Relaxed structures from a DFT study of an ordered monolayer of the phosphonic acid C12H27O3P (R-PO(OH)2 → RPO3H* + ½ H2, R = dodecyl) on bare TiN(100)

They can include metastable forms, forms that only their symmetry keeps from distorting, and reference structures, such as a clean host or a free molecule. Many lattices were held, and may come from another functional. Learned potentials proposed many of the starting structures, and made any amorphous part.

A slab (12 C, 26 H, 12 N, 3 O, 1 P and 12 Ti atoms), relaxed in rev-vdW-DF2 with the first 12 atoms held:
66
Lattice="-3.3138 5.7992 0 -4.1423 -0.8285 0 0 0 42" pbc="T T F"
Ti -2.071 -0.414 1
N 0 0 1
Ti -4.557 1.243 1
N -2.485 1.657 1
N -4.971 3.314 1
Ti -2.9 3.728 1
N -2.071 -0.414 3.112
Ti 0 0 3.112
N -4.557 1.243 3.112
Ti -2.485 1.657 3.112
Ti -4.971 3.314 3.112
N -2.9 3.728 3.112
Ti -2.073 -0.394 5.228
Ti -4.554 1.22 5.238
N -4.972 3.312 5.245
Ti -2.903 3.73 5.242
N -2.489 1.662 5.26
N -3.312 5.795 5.261
Ti -4.973 3.316 7.239
N -4.574 1.256 7.337
N -5.371 5.373 7.313
Ti -2.492 1.661 7.372
N -2.902 3.728 7.365
Ti -3.315 5.792 7.39
O -4.007 -0.684 9.411
O -2.596 1.491 9.477
P -3.476 0.478 10.257
H -1.387 1.983 10.351
O -4.679 1.279 10.909
H -4.904 5.215 11.091
C -2.506 -0.227 11.595
H -2.78 4.538 11.59
H -2.199 0.576 12.287
C -6.493 4.408 12.331
H -4.678 3.28 12.565
H -7.334 4.782 12.943
H -2.499 2.639 13.172
C -5.501 3.64 13.206
C -1.986 3.273 13.92
H -5.048 4.322 13.95
H -4.352 1.223 13.975
H -2.777 3.622 14.611
H -2.145 0.611 14.731
C -5.112 1.6 14.686
C -1.59 1.253 15.441
H -4.564 2.242 15.402
H -7.279 4.978 15.482
C -0.568 0.405 16.198
H -2.349 1.633 16.151
H -5.077 4.404 16.294
H -4.14 0.225 16.89
H -2.736 3.795 16.999
C -4.498 5.047 16.983
H -1.919 -0.354 17.708
C -3.47 4.194 17.725
H -4.662 2.391 17.825
H -2.89 4.835 18.414
H -2.305 1.812 18.512
C -4.081 3.035 18.512
C -3.043 2.186 19.245
H -4.812 3.433 19.242
H -4.196 0.332 19.348
H -2.474 2.83 19.939
C -3.632 1.005 20.015
H -2.84 0.409 20.5
H -4.325 1.345 20.802

A slab (12 C, 26 H, 12 N, 3 O, 1 P and 12 Ti atoms), relaxed in rev-vdW-DF2 with the first 12 atoms held:
66
Lattice="-3.3138 5.7992 0 -4.1423 -0.8285 0 0 0 42" pbc="T T F"
Ti -2.071 -0.414 1
N 0 0 1
Ti -4.557 1.243 1
N -2.485 1.657 1
N -4.971 3.314 1
Ti -2.9 3.728 1
N -2.071 -0.414 3.112
Ti 0 0 3.112
N -4.557 1.243 3.112
Ti -2.485 1.657 3.112
Ti -4.971 3.314 3.112
N -2.9 3.728 3.112
Ti -4.556 1.248 5.243
N -2.485 1.656 5.247
Ti -2.906 3.745 5.23
Ti -5.378 5.363 5.236
N -4.142 -0.823 5.254
N -4.971 3.309 5.266
Ti -2.487 1.66 7.242
N -2.062 -0.397 7.332
N -2.909 3.71 7.315
Ti -4.138 -0.825 7.355
N -4.556 1.244 7.368
Ti -4.97 3.306 7.402
O -5.164 3.417 9.441
O -7.3 4.853 9.442
H -1.094 -0.028 10.194
P -6.067 4.357 10.244
O -1.977 -0.153 10.723
H -2.005 2.297 11.34
H -3.522 4.186 11.739
C -6.581 3.545 11.782
H -4.743 2.367 11.9
C -5.828 2.237 12.065
H -6.419 4.28 12.591
H -1.598 0.481 13.032
C -1.923 2.563 13.491
H -4.289 0.503 13.565
H -3.01 2.46 13.674
C -1.232 1.226 13.762
H -5.709 2.494 14.215
H -4.492 4.412 14.677
C -1.443 0.7 15.181
H -3.012 5.216 15.208
H -2.528 0.623 15.388
C -4.098 5.14 15.415
H -1.049 1.43 15.916
H -4.049 2.505 16.338
H -2.564 3.314 16.843
C -4.307 4.597 16.827
H -5.392 4.521 17.036
C -3.647 3.24 17.063
H -3.913 5.327 17.562
H -3.603 0.612 18.035
H -2.105 1.422 18.498
C -3.841 2.715 18.485
C -3.184 1.36 18.737
H -4.924 2.644 18.706
H -3.438 3.454 19.206
H -6.428 4.543 19.729
C -3.361 0.864 20.173
H -4.935 5.346 20.251
C -2.71 -0.496 20.418
H -4.441 0.811 20.407
H -2.937 1.614 20.869
H -6.192 4.947 21.447

A slab (12 C, 26 H, 12 N, 3 O, 1 P and 12 Ti atoms), relaxed in rev-vdW-DF2 with the first 12 atoms held:
66
Lattice="-3.3138 5.7992 0 -4.1423 -0.8285 0 0 0 42" pbc="T T F"
Ti -2.071 -0.414 1
N 0 0 1
Ti -4.557 1.243 1
N -2.485 1.657 1
N -4.971 3.314 1
Ti -2.9 3.728 1
N -2.071 -0.414 3.112
Ti 0 0 3.112
N -4.557 1.243 3.112
Ti -2.485 1.657 3.112
Ti -4.971 3.314 3.112
N -2.9 3.728 3.112
Ti -4.556 1.237 5.241
N -2.486 1.658 5.246
Ti -2.901 3.75 5.236
Ti -5.383 5.368 5.23
N -4.144 -0.824 5.266
N -4.968 3.309 5.254
Ti -2.486 1.653 7.242
N -2.086 -0.401 7.316
N -2.884 3.715 7.332
Ti -4.144 -0.82 7.4
N -4.555 1.241 7.367
Ti -4.966 3.311 7.359
O -4.875 3.478 9.433
O -3.446 5.637 9.449
H -6.033 2.907 10.24
P -3.946 4.426 10.24
O -2.746 3.544 10.78
H -2.38 -0.223 11.307
C -4.877 4.937 11.687
H -4.174 0.844 12.037
H -5.349 4.006 12.042
H -1.68 1.775 12.662
C -4.832 0.49 12.853
C -4.137 5.594 12.858
H -3.144 5.129 12.985
H -3.575 2.942 13.808
H -4.698 5.325 13.768
C -4.314 0.941 14.224
H -5.3 2.857 14.209
H -3.298 0.533 14.391
C -4.305 2.446 14.474
H -0.811 1.301 14.998
H -3.453 4.878 15.802
C -4.015 2.782 15.942
H -5.194 4.578 15.857
H -2.985 2.471 16.205
C -4.226 4.255 16.29
H -4.69 2.173 16.576
H -2.362 0.356 17.531
H -0.688 0.907 17.667
C -4.258 4.557 17.79
C -1.416 0.182 18.081
H -3.262 4.385 18.239
H -4.947 3.842 18.284
H -3.176 1.96 19.176
H -1.558 2.639 19.373
C -1.652 0.487 19.56
C -2.252 1.877 19.777
H -2.335 -0.275 19.984
H -0.703 0.397 20.123
C -2.564 2.19 21.239
H -3.004 3.194 21.353
H -3.281 1.461 21.653
H -1.655 2.15 21.86

A slab (24 C, 52 H, 28 N, 6 O, 2 P and 28 Ti atoms), relaxed in rev-vdW-DF2 with the first 28 atoms held:
140
Lattice="-5.7992 7.4561 0 -5.7992 -3.3138 0 0 0 42" pbc="T T F"
Ti -6.214 -1.243 1
N -4.142 -0.829 1
Ti -2.071 -0.414 1
N 0 0 1
N -6.628 0.828 1
Ti -4.557 1.243 1
N -2.485 1.657 1
N -9.113 2.485 1
Ti -7.042 2.9 1
N -4.971 3.314 1
Ti -2.9 3.728 1
Ti -9.527 4.556 1
N -7.456 4.971 1
Ti -5.385 5.385 1
N -6.214 -1.243 3.112
Ti -4.142 -0.829 3.112
N -2.071 -0.414 3.112
Ti 0 0 3.112
Ti -6.628 0.828 3.112
N -4.557 1.243 3.112
Ti -2.485 1.657 3.112
Ti -9.113 2.485 3.112
N -7.042 2.9 3.112
Ti -4.971 3.314 3.112
N -2.9 3.728 3.112
N -9.527 4.557 3.112
Ti -7.456 4.971 3.112
N -5.385 5.385 3.112
Ti -6.239 -1.245 5.223
N -4.15 -0.831 5.236
Ti -2.071 -0.419 5.213
N -6.628 0.834 5.246
Ti -4.535 1.268 5.219
Ti -7.04 2.915 5.244
Ti -2.918 3.734 5.241
N -11.593 4.138 5.243
Ti -9.507 4.537 5.215
Ti -5.381 5.364 5.242
N -2.485 1.659 5.257
N -9.111 2.482 5.268
N -4.974 3.314 5.267
N -7.452 4.973 5.258
Ti -4.146 -0.833 7.217
Ti -0.008 0.002 7.233
Ti -6.628 0.815 7.234
N -2.074 -0.413 7.326
N -4.569 1.214 7.307
N -7.026 2.89 7.345
N -9.555 4.568 7.308
N -6.204 -1.244 7.377
N -8.684 0.424 7.35
Ti -2.477 1.634 7.387
Ti -9.112 2.509 7.385
Ti -4.961 3.307 7.379
Ti -7.455 4.989 7.382
N -5.384 5.394 7.368
O -2.662 1.603 9.417
O -7.704 4.985 9.397
O -8.977 2.73 9.505
O -4.809 3.045 9.497
H -8.71 1.344 10.228
P -3.54 2.543 10.244
P -8.166 3.817 10.266
H -6.083 3.125 10.356
O -8.503 0.479 10.73
H -4.615 -0.199 10.91
O -6.917 3.142 10.957
H -10.109 4.786 11.235
H -5.963 0.888 11.305
C -9.136 4.455 11.64
C -4.98 0.533 11.656
C -4 1.707 11.768
H -4.741 5.295 11.836
H -8.593 5.365 11.954
H -3.045 1.37 12.205
H -6.333 -1.808 12.293
H -4.406 2.476 12.448
C -9.31 3.489 12.824
C -4.73 5.881 12.773
H -5.657 6.487 12.77
H -8.4 2.876 12.931
H -7.261 -0.497 13.031
C -5.136 -0.146 13.023
C -6.333 -1.089 13.138
H -4.206 -0.692 13.27
H -6.147 3.491 13.258
H -9.373 4.09 13.75
H -1.858 -0.124 13.794
H -5.234 0.637 13.801
H -3.823 4.292 13.915
C -4.715 4.947 13.985
C -5.962 4.088 14.169
H -6.848 4.744 14.279
H -5.426 -2.465 14.54
C -6.345 -1.853 14.465
C -1.762 0.558 14.664
H -2.685 1.171 14.672
H -7.215 1.631 14.701
H -4.561 5.553 14.902
H -6.289 -1.129 15.302
H -4.946 2.539 15.287
H -8.84 5.633 15.265
C -5.854 3.168 15.385
C -7.07 2.27 15.594
H -7.98 2.896 15.666
C -1.693 -0.276 15.944
H -6.577 6.557 15.922
C -2.911 -1.175 16.154
H -3.827 -0.553 16.207
H -2.518 3.153 16.158
H -5.691 3.781 16.294
H -9.978 3.867 16.727
H -1.577 0.398 16.815
H -6.06 0.758 16.774
C -6.97 1.388 16.838
C -8.195 0.499 17.039
H -9.103 1.131 17.066
H -7.703 4.778 17.337
C -8.613 5.406 17.403
H -3.664 1.417 17.584
C -9.83 4.507 17.619
H -4.942 -2.324 17.696
H -6.829 2.029 17.731
H -5.285 5.374 18.19
H -2.674 -1.407 18.292
H -7.22 -0.977 18.29
C -2.338 2.961 18.306
C -3.562 2.061 18.477
H -4.472 2.689 18.5
H -8.8 3.005 18.781
C -9.715 3.621 18.861
C -5.132 6.031 19.063
H -8.039 0.308 19.19
H -6.052 6.626 19.189
H -2.606 0.555 19.735
C -3.506 1.193 19.733
H -4.386 0.533 19.81
H -9.575 4.262 19.751
H -5.021 5.388 19.951
H -3.471 1.814 20.643

A slab (24 C, 52 H, 28 N, 6 O, 2 P and 28 Ti atoms), relaxed in rev-vdW-DF2 with the first 28 atoms held:
140
Lattice="-5.7992 7.4561 0 -5.7992 -3.3138 0 0 0 42" pbc="T T F"
Ti -6.214 -1.243 1
N -4.142 -0.829 1
Ti -2.071 -0.414 1
N 0 0 1
N -6.628 0.828 1
Ti -4.557 1.243 1
N -2.485 1.657 1
N -9.113 2.485 1
Ti -7.042 2.9 1
N -4.971 3.314 1
Ti -2.9 3.728 1
Ti -9.527 4.556 1
N -7.456 4.971 1
Ti -5.385 5.385 1
N -6.214 -1.243 3.112
Ti -4.142 -0.829 3.112
N -2.071 -0.414 3.112
Ti 0 0 3.112
Ti -6.628 0.828 3.112
N -4.557 1.243 3.112
Ti -2.485 1.657 3.112
Ti -9.113 2.485 3.112
N -7.042 2.9 3.112
Ti -4.971 3.314 3.112
N -2.9 3.728 3.112
N -9.527 4.557 3.112
Ti -7.456 4.971 3.112
N -5.385 5.385 3.112
Ti -6.236 -1.228 5.21
N -4.147 -0.824 5.235
Ti -2.069 -0.411 5.224
Ti -4.556 1.265 5.239
N -9.112 2.481 5.247
Ti -7.021 2.899 5.236
Ti -2.906 3.714 5.242
N -11.592 4.143 5.24
Ti -9.504 4.558 5.223
Ti -5.406 5.36 5.225
N -6.63 0.832 5.251
N -2.491 1.655 5.266
N -4.967 3.315 5.276
N -7.457 4.97 5.259
Ti -5.798 -3.305 7.231
Ti -4.13 -0.835 7.22
Ti -9.115 2.491 7.235
N -6.201 -1.254 7.278
N -2.069 -0.414 7.348
Ti -6.619 0.811 7.338
N -7.056 2.885 7.339
N -2.911 3.739 7.349
N -5.372 5.412 7.321
N -4.55 1.232 7.366
Ti -2.501 1.647 7.383
Ti -4.971 3.321 7.425
N -9.538 4.558 7.367
Ti -7.464 4.987 7.393
O -6.602 0.524 9.44
O -7.321 4.951 9.428
O -2.246 1.687 9.523
O -5.166 3.502 9.485
O -5.598 -1.806 10.034
P -6.905 -0.83 10.114
H -7.043 1.86 10.163
P -6.435 3.971 10.21
H -4.772 -1.419 10.39
O -7.306 2.71 10.654
H -5.098 6.505 10.837
H -5.326 0.866 11.516
H -9.756 2.048 11.554
C -4.941 5.841 11.706
C -6.037 4.774 11.773
C -7.04 -0.427 11.872
H -7.885 0.277 11.974
H -6.987 5.224 12.112
C -5.72 0.233 12.332
H -9.392 4.91 12.296
H -7.284 -1.333 12.453
H -4.961 -0.55 12.515
H -5.774 3.995 12.506
H -4.324 2.486 12.893
C -10.738 3.358 12.993
H -5.856 7.294 13.017
H -8.604 3.621 13.205
C -9.515 4.251 13.18
H -6.69 1.815 13.43
C -5.843 1.116 13.573
H -2.434 -0.814 13.806
C -4.565 1.921 13.815
H -5.016 5.994 13.866
H -3.712 1.233 13.97
H -9.071 1.05 14.239
H -4.713 -1.734 14.417
H -6.088 0.507 14.465
C -9.6 5.094 14.452
C -2.584 -1.469 14.688
H -7.471 5.36 14.753
H -5.559 3.529 14.869
C -4.664 2.887 14.994
C -3.431 3.774 15.164
H -1.346 0.941 15.264
H -2.532 3.138 15.275
H -9.738 4.425 15.324
H -7.929 2.895 15.655
C -2.699 -0.606 15.943
H -3.619 0.008 15.883
H -4.836 2.315 15.927
H -0.576 -0.308 16.247
C -1.494 0.308 16.163
H -4.432 5.363 16.241
C -9.335 1.406 16.36
C -8.104 2.287 16.564
H -6.059 -0.573 16.719
H -7.209 1.645 16.673
H -2.835 -1.257 16.827
H -6.777 4.68 17.12
H -2.538 1.822 17.302
H -3.716 4.127 17.279
C -1.625 1.202 17.395
C -6.217 -1.203 17.618
H -5.302 -1.821 17.713
H -9.108 3.858 17.664
C -8.22 3.206 17.781
C -6.984 4.071 18.021
H -4.955 1.232 18.181
H -6.1 3.418 18.154
H -1.779 0.573 18.292
H -5.62 6.452 18.607
H -7.261 0.314 18.748
H -8.416 2.594 18.683
C -6.351 -0.306 18.848
C -5.133 0.592 19.062
H -7.988 5.657 19.095
H -4.221 -0.008 19.218
C -7.115 4.992 19.235
C -5.861 5.829 19.484
H -6.51 -0.938 19.741
H -4.988 5.182 19.675
H -5.257 1.252 19.935
H -7.341 4.382 20.13
H -5.979 6.499 20.35
